Relaxed structures: P4/mmm MnPt(001) on Fm-3m Al(100)

1 cell of MnPt(001) on 2 of Al(100), with [1-10] along [001]; the film is strained by −0.4% and −0.4% in the plane and +0.5% along its normal. The learned potential PET-MAD placed the film on the substrate, for up to three pairs of terminations. DFT then relaxed up to 6 Å on each side of the interface, with the rest of the substrate held and the rest of the film rigid, and the same atoms of each slab alone.

The interface (12 Al, 8 Mn and 8 Pt atoms), relaxed in r2SCAN+rVV10:
28
Lattice="2.8127 2.8127 0 -2.8127 2.8127 0 0 0 38.4" pbc="T T F"
Al -1.409 4.216 6.808
Al 1.404 4.216 6.808
Al -0.002 2.811 8.838
Al 2.81 2.811 8.838
Al 1.406 1.406 10.852
Al 1.406 4.219 10.852
Al 0 0.001 12.904
Al 0 2.814 12.905
Al -1.405 1.409 14.877
Al 1.407 1.409 14.877
Al 0.001 0.006 16.902
Al 0.001 2.819 16.902
Mn -1.405 1.414 18.81
Mn 1.408 1.414 18.81
Pt 0.001 0.008 20.626
Pt 0.001 2.821 20.626
Mn -1.405 1.415 22.475
Mn 1.407 1.415 22.475
Pt 0.001 0.009 24.309
Pt 0.001 2.821 24.309
Mn -1.405 1.415 26.142
Mn 1.407 1.415 26.142
Pt 0.001 0.009 27.976
Pt 0.001 2.821 27.976
Mn -1.405 1.415 29.809
Mn 1.407 1.415 29.809
Pt 0.001 0.009 31.643
Pt 0.001 2.821 31.643

The strained slab of P4/mmm MnPt(001) alone (8 Mn and 8 Pt atoms), relaxed in r2SCAN+rVV10:
16
Lattice="2.8127 2.8127 0 -2.8127 2.8127 0 0 0 25.92" pbc="T T F"
Mn -1.405 1.414 6.537
Mn 1.408 1.414 6.537
Pt 0.002 0.008 8.342
Pt 0.002 2.821 8.342
Mn -1.405 1.414 10.214
Mn 1.408 1.414 10.214
Pt 0.001 0.008 12.043
Pt 0.002 2.821 12.043
Mn -1.405 1.414 13.877
Mn 1.408 1.414 13.877
Pt 0.001 0.008 15.71
Pt 0.002 2.821 15.71
Mn -1.405 1.414 17.544
Mn 1.408 1.414 17.544
Pt 0.001 0.008 19.377
Pt 0.002 2.821 19.377

The interface (12 Al, 8 Mn and 8 Pt atoms), relaxed in r2SCAN+rVV10:
28
Lattice="2.8127 2.8127 0 -2.8127 2.8127 0 0 0 38.4" pbc="T T F"
Al -1.409 4.216 6.887
Al 1.404 4.216 6.887
Al -0.002 2.811 8.916
Al 2.81 2.811 8.916
Al 1.406 1.406 10.93
Al 1.406 4.219 10.93
Al 0 2.812 12.957
Al 0 5.625 12.957
Al -1.406 1.406 14.958
Al 1.407 1.406 14.958
Al 0.001 0.003 16.958
Al 0.001 2.816 16.958
Pt -1.405 1.41 18.649
Pt 1.407 1.41 18.649
Mn 0.001 0.005 20.546
Mn 0.001 2.817 20.546
Pt -1.405 1.412 22.369
Pt 1.408 1.412 22.369
Mn 0.001 0.005 24.209
Mn 0.001 2.818 24.209
Pt -1.405 1.412 26.042
Pt 1.408 1.412 26.042
Mn 0.001 0.005 27.876
Mn 0.001 2.818 27.876
Pt -1.405 1.412 29.709
Pt 1.408 1.412 29.709
Mn 0.001 0.005 31.543
Mn 0.001 2.818 31.543

The strained slab of P4/mmm MnPt(001) alone (8 Mn and 8 Pt atoms), relaxed in r2SCAN+rVV10:
16
Lattice="2.8127 2.8127 0 -2.8127 2.8127 0 0 0 25.92" pbc="T T F"
Pt -1.405 1.414 6.635
Pt 1.407 1.414 6.635
Mn 0.001 0.008 8.322
Mn 0.001 2.82 8.322
Pt -1.405 1.414 10.227
Pt 1.407 1.414 10.227
Mn 0.001 0.007 12.043
Mn 0.001 2.82 12.043
Pt -1.405 1.414 13.877
Pt 1.407 1.414 13.877
Mn 0.001 0.007 15.71
Mn 0.001 2.82 15.71
Pt -1.405 1.414 17.544
Pt 1.407 1.414 17.544
Mn 0.001 0.007 19.377
Mn 0.001 2.82 19.377
